Relaxed crystal structures

LiCrO2 (R-3m), relaxed in r2SCANh:
{"group": "R-3m", "cell": {"a": 2.889, "c": 14.343}, "sites": [["Cr", "3a", 0, 0, 0], ["Li", "3b", 0, 0, 0.5], ["O", "6c", 0, 0, 0.2579]]}

HgCr2O4 (Fd-3m), relaxed in PBEsol:
{"group": "Fd-3m", "origin": 2, "cell": {"a": 8.636}, "sites": [["Hg", "8a", 0.125, 0.125, 0.125], ["Cr", "16d", 0.5, 0.5, 0.5], ["O", "32e", 0.2714, 0.2714, 0.2714]]}

KCrO2 (Fd-3m), relaxed in r2SCAN+U:
{"group": "Fd-3m", "origin": 2, "cell": {"a": 9.134}, "sites": [["K", "16c", 0, 0, 0], ["Cr", "16d", 0.5, 0.5, 0.5], ["O", "32e", 0.2746, 0.2746, 0.2746]]}

Cr4O3(AsO4)2 (P-1), relaxed in r2SCAN+U:
{"group": "P-1", "cell": {"a": 4.863, "b": 5.004, "c": 7.629, "alpha": 97.81, "beta": 92.45, "gamma": 79.85}, "sites": [["Cr", "2i", 0.4658, 0.273, 0.107], ["Cr", "2i", 0.3051, 0.3317, 0.4758], ["As", "2i", 0.0442, 0.8516, 0.2097], ["O", "2i", 0.2483, 0.6304, 0.0532], ["O", "2i", 0.0344, 0.7007, 0.3911], ["O", "2i", 0.7163, 0.9141, 0.1144], ["O", "2i", 0.1589, 0.157, 0.2369], ["O", "2i", 0.5728, 0.4294, 0.3275], ["O", "1f", 0.5, 0, 0.5]]}
